Relaxed point defects in Zr5NbC5 (C2/m)

Each is one defect in a periodic cell, named by the atoms that it adds and removes. Nearby atoms may have rearranged, and its site needn't be the most stable one. Unless it was free, the lattice is the bulk crystal's, which may come from another functional.

O in place of one C atom (C29Nb6OZr30), relaxed in r2SCAN:
66
Lattice="-3.1078 6.9953 -6.2707 -3.1078 -6.9953 -6.2707 -4.1897 0 12.5351" pbc="T T T"
Zr -5.149 -2.35 -10.383
C -5.207 -0.007 -10.424
Zr -5.169 2.332 -10.373
C -6.268 0 -7.361
Zr -6.115 -2.348 -7.335
Zr -6.113 2.332 -7.331
Zr -3.107 -2.315 -6.264
Zr -3.107 6.978 -6.264
C -5.15 -2.332 -5.184
Zr -5.304 0.016 -5.209
C -5.174 2.332 -5.234
C -2.1 -2.325 -4.153
C -7.293 0.008 -4.171
C -2.077 2.332 -4.163
Zr -7.262 -2.328 -4.114
Zr -2.041 0.018 -4.112
Zr -7.271 2.332 -4.112
O -4.155 -4.664 -3.137
Nb -4.155 -2.125 -3.137
C -4.155 -0.016 -3.137
Nb -4.155 2.332 -3.137
C -4.155 4.679 -3.137
Nb -4.155 6.789 -3.137
Zr -6.269 0.018 -2.161
C -6.211 -2.325 -2.121
C -6.233 2.332 -2.11
Zr -8.225 -2.331 -1.084
C -3.161 -2.332 -1.09
C -8.345 -0.002 -1.073
Zr -3.007 0.016 -1.065
Zr -8.232 2.332 -1.076
C -3.137 2.332 -1.04
Zr -5.204 -2.315 -0.01
Zr -5.21 2.332 0.003
Zr -5.204 6.978 -0.01
C -7.263 -2.329 1.064
Zr -2.196 -2.348 1.061
Zr -7.383 0 1.074
C -2.042 0 1.087
C -7.292 2.332 1.078
Zr -2.198 2.332 1.057
C -4.185 -2.34 2.1
C -4.162 2.332 2.109
Zr -4.155 -0.004 2.157
C -6.25 -4.664 3.131
Nb -6.25 -2.327 3.131
C -6.25 -0.003 3.131
Nb -6.25 2.332 3.131
C -6.25 4.666 3.131
Nb -6.25 6.99 3.131
Zr -3.161 -2.35 4.109
Zr -8.346 -0.004 4.104
C -3.103 -0.007 4.15
Zr -3.141 2.332 4.099
C -8.315 -2.34 4.161
C -8.339 2.332 4.152
C -5.237 -2.329 5.198
Zr -5.117 0 5.187
C -5.209 2.332 5.184
Zr -7.29 2.332 6.258
Zr -4.275 -2.331 7.345
C -4.155 -0.002 7.334
Zr -4.268 2.332 7.337
Zr -5.238 -2.328 10.375
C -5.208 0.008 10.432
Zr -5.229 2.332 10.374

S in place of one C atom (C29Nb6SZr30), relaxed in r2SCAN:
66
Lattice="-3.1078 6.9953 -6.2707 -3.1078 -6.9953 -6.2707 -4.1897 0 12.5351" pbc="T T T"
Zr -6.212 0.007 -12.531
Zr -5.146 -2.349 -10.385
C -5.187 -0.023 -10.43
Zr -6.116 -2.339 -7.343
C -6.255 -0.016 -7.345
Zr -6.042 2.332 -7.245
Zr -3.104 -2.338 -6.26
C -5.163 -2.316 -5.199
Zr -5.302 0.008 -5.202
C -5.155 2.332 -5.192
C -2.079 -2.309 -4.159
C -7.294 0.009 -4.17
C -2.076 2.332 -4.158
Zr -7.273 -2.321 -4.113
Zr -2.038 0.017 -4.114
Zr -7.272 2.332 -4.108
S -4.155 -4.664 -3.137
Nb -4.155 -2.101 -3.137
C -4.155 0.007 -3.137
Nb -4.155 2.332 -3.137
C -4.155 4.657 -3.137
Nb -4.155 6.764 -3.137
Zr -6.273 0.017 -2.16
C -6.231 -2.309 -2.115
C -6.235 2.332 -2.116
Zr -8.239 -2.316 -1.075
C -3.148 -2.316 -1.075
C -8.348 0 -1.073
Zr -3.009 0.008 -1.072
Zr -8.227 2.332 -1.085
C -3.155 2.332 -1.082
Zr -5.206 -2.338 -0.013
Zr -5.219 2.332 -0.015
Zr -2.269 2.332 0.972
C -7.26 -2.332 1.064
Zr -2.194 -2.339 1.069
Zr -7.368 -0.016 1.066
C -2.055 -0.016 1.072
C -7.243 2.332 1.055
C -4.186 -2.341 2.1
Zr -9.219 2.332 2.121
C -4.201 2.332 2.097
Zr -4.165 -0.011 2.158
C -6.25 -4.664 3.131
Nb -6.25 -2.332 3.131
C -6.25 -0.016 3.131
Nb -6.25 2.332 3.131
C -6.25 4.68 3.131
Zr -3.165 -2.349 4.111
Zr -8.335 -0.011 4.104
Zr -3.281 2.332 4.14
C -8.314 -2.341 4.161
C -3.124 -0.023 4.156
C -8.3 2.332 4.164
C -5.241 -2.332 5.197
Zr -5.132 -0.016 5.195
C -5.258 2.332 5.206
Zr -2.098 0.007 6.257
Zr -7.281 2.332 6.276
Zr -4.261 -2.316 7.337
C -4.152 0 7.334
Zr -4.273 2.332 7.346
Nb -3.142 0 9.401
Zr -5.227 -2.321 10.374
C -5.206 0.009 10.432
Zr -5.228 2.332 10.369

Cl in place of one C atom (C29ClNb6Zr30), relaxed in r2SCAN:
66
Lattice="-3.1078 6.9953 -6.2707 -3.1078 -6.9953 -6.2707 -4.1897 0 12.5351" pbc="T T T"
Zr -6.212 0 -12.527
C -5.202 -0.014 -10.424
C -6.263 -0.007 -7.358
Zr -6.113 -2.341 -7.341
Zr -6.022 2.332 -7.212
Zr -3.104 -2.332 -6.256
C -5.155 -2.324 -5.186
Zr -5.305 0.009 -5.203
C -5.153 2.332 -5.196
C -2.094 -2.318 -4.153
C -7.295 0.011 -4.17
C -2.075 2.332 -4.154
Zr -7.268 -2.323 -4.112
Zr -7.275 2.332 -4.108
Cl -4.155 -4.664 -3.137
Nb -4.155 -2.041 -3.137
C -4.155 0.017 -3.137
Nb -4.155 2.332 -3.137
C -4.155 4.646 -3.137
Nb -4.155 6.704 -3.137
Zr -6.285 0.022 -2.156
C -6.216 -2.318 -2.121
C -6.236 2.332 -2.12
Zr -8.247 -2.313 -1.072
C -3.155 -2.324 -1.087
C -8.346 0 -1.074
Zr -3.005 0.009 -1.071
Zr -8.233 2.332 -1.085
C -3.157 2.332 -1.078
Zr -5.207 -2.332 -0.018
Zr -5.226 2.332 -0.014
Zr -2.288 2.332 0.938
C -7.262 -2.332 1.064
Zr -2.197 -2.341 1.068
Zr -7.361 -0.019 1.063
C -2.048 -0.007 1.084
C -7.247 2.332 1.058
Zr -9.323 -2.353 2.146
C -4.187 -2.343 2.101
Zr -9.182 2.332 2.106
C -4.2 2.332 2.098
Zr -4.16 -0.008 2.158
C -6.25 -4.664 3.131
Nb -6.25 -2.327 3.131
C -6.25 -0.019 3.131
Nb -6.25 2.332 3.131
C -6.25 4.683 3.131
Nb -6.25 6.99 3.131
Zr -3.177 -2.353 4.115
Zr -8.34 -0.008 4.103
C -3.109 -0.014 4.15
C -8.313 -2.343 4.16
C -8.301 2.332 4.164
Zr -3.318 2.332 4.155
C -5.238 -2.332 5.197
Zr -5.139 -0.019 5.198
C -5.253 2.332 5.203
Zr -2.099 0 6.253
Zr -7.274 2.332 6.276
Zr -4.253 -2.313 7.334
C -4.154 0 7.335
Zr -4.268 2.332 7.346
Zr -6.215 0.022 8.417
Zr -5.233 -2.323 10.374
C -5.205 0.011 10.431
Zr -5.225 2.332 10.37

Si in place of one C atom (C29Nb6SiZr30), relaxed in r2SCAN:
66
Lattice="-3.1078 6.9953 -6.2707 -3.1078 -6.9953 -6.2707 -4.1897 0 12.5351" pbc="T T T"
Zr -5.154 -2.337 -10.384
Zr -6.124 -2.325 -7.349
C -6.238 -0.024 -7.329
Zr -6.033 2.332 -7.23
Zr -3.109 -6.958 -6.254
Zr -3.109 -2.369 -6.254
C -5.18 -2.308 -5.215
Zr -5.294 -0.007 -5.196
C -5.144 2.332 -5.178
C -7.293 0.004 -4.171
C -2.08 2.332 -4.157
Zr -7.275 -2.324 -4.111
Zr -2.046 0.006 -4.113
Zr -7.271 2.332 -4.106
Si -4.155 -4.664 -3.137
Nb -4.155 -2.176 -3.137
C -4.155 0.022 -3.137
Nb -4.155 2.332 -3.137
C -4.155 4.641 -3.137
Nb -4.155 6.84 -3.137
Zr -6.265 0.006 -2.161
C -6.249 -2.301 -2.105
C -6.231 2.332 -2.117
Zr -8.241 -2.313 -1.073
C -3.131 -2.308 -1.059
C -8.353 0.005 -1.072
Zr -3.016 -0.007 -1.078
Zr -8.224 2.332 -1.093
C -3.166 2.332 -1.096
Zr -5.202 -6.958 -0.02
Zr -5.202 -2.369 -0.02
Zr -5.222 2.332 -0.018
Zr -2.277 2.332 0.956
C -7.255 -2.337 1.063
Zr -2.187 -2.325 1.075
Zr -7.367 -0.019 1.063
C -2.072 -0.024 1.056
C -7.236 2.332 1.055
C -4.186 -2.336 2.1
C -9.359 -0.031 2.096
Zr -9.2 2.332 2.109
C -4.219 2.332 2.091
Zr -4.167 -0.007 2.159
Nb -6.25 -6.99 3.131
C -6.25 -4.664 3.131
Nb -6.25 -2.337 3.131
C -6.25 -0.017 3.131
Nb -6.25 2.332 3.131
C -6.25 4.681 3.131
Zr -3.157 -2.337 4.11
Zr -8.333 -0.007 4.102
C -8.315 -2.336 4.161
C -3.141 -0.031 4.166
C -8.281 2.332 4.17
Zr -3.3 2.332 4.152
C -5.245 -2.337 5.198
Zr -5.133 -0.019 5.198
C -5.265 2.332 5.206
Zr -7.278 2.332 6.279
Zr -4.259 -2.313 7.334
C -4.147 0.005 7.334
Zr -4.277 2.332 7.354
C -6.251 -2.301 8.366
Zr -5.225 -2.324 10.373
C -5.207 0.004 10.432
Zr -5.23 2.332 10.367

B in place of one C atom (BC29Nb6Zr30), relaxed in r2SCAN:
66
Lattice="-3.1078 6.9953 -6.2707 -3.1078 -6.9953 -6.2707 -4.1897 0 12.5351" pbc="T T T"
Zr -5.166 -2.326 -10.378
C -5.181 -0.004 -10.436
Nb -7.259 0.001 -9.406
Zr -6.127 -2.322 -7.351
C -6.241 -0.003 -7.335
Zr -6.098 2.334 -7.313
Zr -3.106 -6.978 -6.262
Zr -3.106 -2.347 -6.262
C -5.169 -2.324 -5.206
Zr -5.284 -0.005 -5.19
C -5.154 2.334 -5.199
C -2.073 -2.323 -4.165
C -7.285 0.002 -4.167
C -2.079 2.334 -4.161
Zr -7.264 -2.331 -4.11
Zr -2.058 -0.002 -4.108
Zr -7.263 2.334 -4.109
B -4.151 -4.661 -3.135
Nb -4.152 -2.33 -3.136
Nb -9.354 0.001 -3.139
C -4.151 0.026 -3.136
Nb -4.151 2.335 -3.135
C -4.151 4.64 -3.136
Zr -6.244 -0.002 -2.163
C -6.23 -2.323 -2.106
C -6.223 2.334 -2.11
Zr -8.224 -2.324 -1.077
C -3.133 -2.324 -1.064
C -8.345 0.005 -1.072
Zr -3.02 -0.005 -1.081
Zr -8.22 2.334 -1.086
C -3.148 2.334 -1.073
Zr -5.197 -6.978 -0.009
Zr -5.197 -2.347 -0.009
Zr -5.207 2.335 -0.004
Zr -2.206 2.334 1.042
C -7.256 -2.333 1.065
Zr -2.176 -2.322 1.08
Zr -7.376 -0.004 1.07
C -2.061 -0.003 1.064
C -7.259 2.334 1.068
C -4.177 -2.329 2.104
Zr -9.31 2.334 2.143
C -4.195 2.334 2.099
Zr -4.157 0.003 2.16
C -6.246 -4.662 3.132
Nb -6.246 -2.329 3.132
C -6.246 -0.005 3.132
Nb -6.247 2.334 3.132
C -6.246 4.673 3.132
Zr -3.137 -2.325 4.107
Zr -8.336 0.004 4.104
Zr -3.183 2.334 4.121
C -8.316 -2.329 4.16
C -3.122 -0.004 4.165
C -8.298 2.334 4.165
C -5.237 -2.333 5.199
Zr -5.117 -0.003 5.193
C -5.233 2.334 5.196
Zr -7.286 2.335 6.268
Zr -4.269 -2.324 7.341
C -4.148 0.005 7.336
Zr -4.273 2.334 7.35
Zr -5.229 -2.331 10.374
C -5.208 0.002 10.431
Zr -5.229 2.334 10.373

F in place of one C atom (C29FNb6Zr30), relaxed in r2SCAN:
66
Lattice="-3.1078 6.9953 -6.2707 -3.1078 -6.9953 -6.2707 -4.1897 0 12.5351" pbc="T T T"
C -5.215 -0.003 -10.421
C -6.271 0.009 -7.371
Zr -6.113 -2.343 -7.337
Zr -6.064 2.332 -7.26
Zr -3.108 -2.318 -6.254
Zr -3.108 6.982 -6.254
C -5.147 -2.34 -5.173
Zr -5.305 0.011 -5.208
C -5.166 2.332 -5.232
C -2.108 -2.329 -4.15
C -7.294 0.011 -4.17
C -2.076 2.332 -4.158
Zr -7.26 -2.328 -4.113
Zr -7.275 2.332 -4.112
F -4.155 -4.664 -3.137
Nb -4.155 -2.061 -3.137
C -4.155 0 -3.137
Nb -4.155 2.332 -3.137
C -4.155 4.663 -3.137
Nb -4.155 6.725 -3.137
Zr -6.283 0.023 -2.157
C -6.203 -2.329 -2.124
C -6.234 2.332 -2.116
Zr -8.238 -2.32 -1.078
C -3.163 -2.34 -1.1
C -8.344 -0.001 -1.073
Zr -3.005 0.011 -1.066
Zr -8.237 2.332 -1.08
C -3.145 2.332 -1.042
Zr -5.203 -2.318 -0.019
Zr -5.228 2.332 -0.001
Zr -5.203 6.982 -0.019
Zr -2.247 2.332 0.986
C -7.264 -2.331 1.064
Zr -2.197 -2.343 1.063
Zr -7.37 -0.012 1.068
C -2.04 0.009 1.097
C -7.29 2.332 1.08
Zr -9.325 -2.354 2.147
C -4.186 -2.342 2.1
Zr -9.262 2.332 2.124
C -4.175 2.332 2.105
Zr -4.152 -0.004 2.158
C -6.25 -4.664 3.131
Nb -6.25 -2.325 3.131
C -6.25 -0.01 3.131
Nb -6.25 2.332 3.131
C -6.25 4.673 3.131
Nb -6.25 6.989 3.131
Zr -3.175 -2.354 4.114
Zr -8.348 -0.004 4.103
C -3.095 -0.003 4.147
Zr -3.238 2.332 4.137
C -8.314 -2.342 4.161
C -8.325 2.332 4.156
C -5.236 -2.331 5.197
Zr -5.13 -0.012 5.193
C -5.21 2.332 5.181
Zr -7.272 2.332 6.262
Zr -4.262 -2.32 7.339
C -4.156 -0.001 7.335
Zr -4.263 2.332 7.342
Zr -6.217 0.023 8.418
Zr -5.24 -2.328 10.374
C -5.207 0.011 10.432
Zr -5.226 2.332 10.373

P in place of one C atom (C29Nb6PZr30), relaxed in r2SCAN:
66
Lattice="-3.1078 6.9953 -6.2707 -3.1078 -6.9953 -6.2707 -4.1897 0 12.5351" pbc="T T T"
Zr -5.153 -2.344 -10.383
C -5.177 -0.027 -10.436
Zr -6.12 -2.334 -7.346
C -6.246 -0.022 -7.335
Zr -6.046 2.332 -7.252
Zr -3.105 -6.977 -6.26
Zr -3.105 -2.35 -6.26
C -5.172 -2.31 -5.21
Zr -5.298 0.002 -5.199
C -5.152 2.332 -5.182
C -2.069 -2.305 -4.165
C -7.293 0.007 -4.17
C -2.079 2.332 -4.158
Zr -7.276 -2.321 -4.112
Zr -2.045 0.012 -4.113
Zr -7.271 2.332 -4.107
P -4.155 -4.664 -3.137
Nb -4.155 -2.153 -3.137
C -4.155 0.007 -3.137
Nb -4.155 2.332 -3.137
C -4.155 4.657 -3.137
Nb -4.155 6.817 -3.137
Zr -6.265 0.012 -2.161
C -6.242 -2.305 -2.109
C -6.232 2.332 -2.116
Zr -8.238 -2.316 -1.075
C -3.138 -2.31 -1.064
C -8.352 0.002 -1.072
Zr -3.012 0.002 -1.075
Zr -8.224 2.332 -1.088
C -3.158 2.332 -1.092
Zr -5.205 -6.977 -0.013
Zr -5.205 -2.35 -0.013
Zr -5.218 2.332 -0.017
Zr -2.265 2.332 0.978
C -7.256 -2.333 1.063
Zr -2.191 -2.334 1.072
Zr -7.37 -0.016 1.066
C -2.064 -0.022 1.061
C -7.234 2.332 1.052
C -4.186 -2.338 2.101
Zr -9.223 2.332 2.12
C -4.208 2.332 2.095
Zr -4.168 -0.011 2.159
Nb -6.25 -6.992 3.131
C -6.25 -4.664 3.131
Nb -6.25 -2.335 3.131
C -6.25 -0.015 3.131
Nb -6.25 2.332 3.131
C -6.25 4.678 3.131
Zr -3.158 -2.344 4.109
Zr -8.332 -0.011 4.102
Zr -3.277 2.332 4.141
C -8.314 -2.338 4.161
C -3.134 -0.027 4.162
C -8.292 2.332 4.166
C -5.244 -2.333 5.198
Zr -5.13 -0.016 5.196
C -5.266 2.332 5.209
Zr -7.283 2.332 6.278
Zr -4.262 -2.316 7.336
C -4.149 0.002 7.334
Zr -4.276 2.332 7.349
Zr -5.224 -2.321 10.373
C -5.207 0.007 10.431
Zr -5.229 2.332 10.369

N in place of one C atom (C29NNb6Zr30), relaxed in r2SCAN:
66
Lattice="-3.1078 6.9953 -6.2707 -3.1078 -6.9953 -6.2707 -4.1897 0 12.5351" pbc="T T T"
Zr -5.172 -2.331 -10.379
C -5.195 0.002 -10.429
Zr -5.172 2.336 -10.379
Zr -6.123 -2.321 -7.346
N -6.228 0.002 -7.31
Zr -6.124 2.325 -7.346
Zr -8.292 0.002 -6.278
C -5.165 -2.32 -5.211
Zr -5.284 0.002 -5.185
C -5.165 2.324 -5.211
C -2.079 -2.328 -4.161
C -7.277 0.002 -4.173
C -2.079 2.332 -4.161
Zr -7.264 -2.331 -4.108
Zr -2.056 0.002 -4.105
Zr -7.264 2.335 -4.108
C -4.15 -4.677 -3.134
Nb -4.148 -2.32 -3.13
Nb -9.353 0.002 -3.137
C -4.152 0.002 -3.141
Nb -4.148 2.324 -3.13
C -4.15 4.682 -3.134
Zr -6.24 0.002 -2.163
C -6.219 -2.33 -2.108
C -6.219 2.334 -2.108
Zr -8.216 -2.331 -1.08
C -3.14 -2.343 -1.069
C -8.345 0.002 -1.072
Zr -3.012 0.002 -1.074
Zr -8.216 2.335 -1.08
C -3.14 2.347 -1.069
Zr -5.198 -2.321 -0.003
Zr -10.398 0.002 -0.013
Zr -5.198 2.326 -0.003
C -7.256 -2.33 1.065
Zr -2.186 -2.337 1.072
Zr -7.385 0.002 1.079
C -2.039 0.002 1.087
C -7.256 2.334 1.065
Zr -2.185 2.341 1.072
C -4.179 -2.33 2.104
C -4.179 2.334 2.104
Zr -4.169 0.002 2.161
C -6.247 -4.658 3.133
Nb -6.248 -2.331 3.133
C -6.256 0.002 3.141
Nb -1.072 0.002 3.068
Nb -6.248 2.336 3.133
C -6.247 4.662 3.133
Zr -3.133 -2.329 4.103
Zr -8.349 0.002 4.11
Zr -3.133 2.333 4.103
C -8.327 -2.321 4.163
C -3.107 0.002 4.158
C -8.328 2.325 4.163
C -5.237 -2.327 5.2
Zr -5.107 0.002 5.19
C -5.237 2.331 5.2
Zr -7.292 -2.337 6.271
Zr -7.292 2.342 6.271
Zr -4.272 -2.329 7.345
C -4.134 0.002 7.328
Zr -4.271 2.333 7.345
Zr -5.231 -2.331 10.375
C -5.207 0.002 10.428
Zr -5.231 2.336 10.375
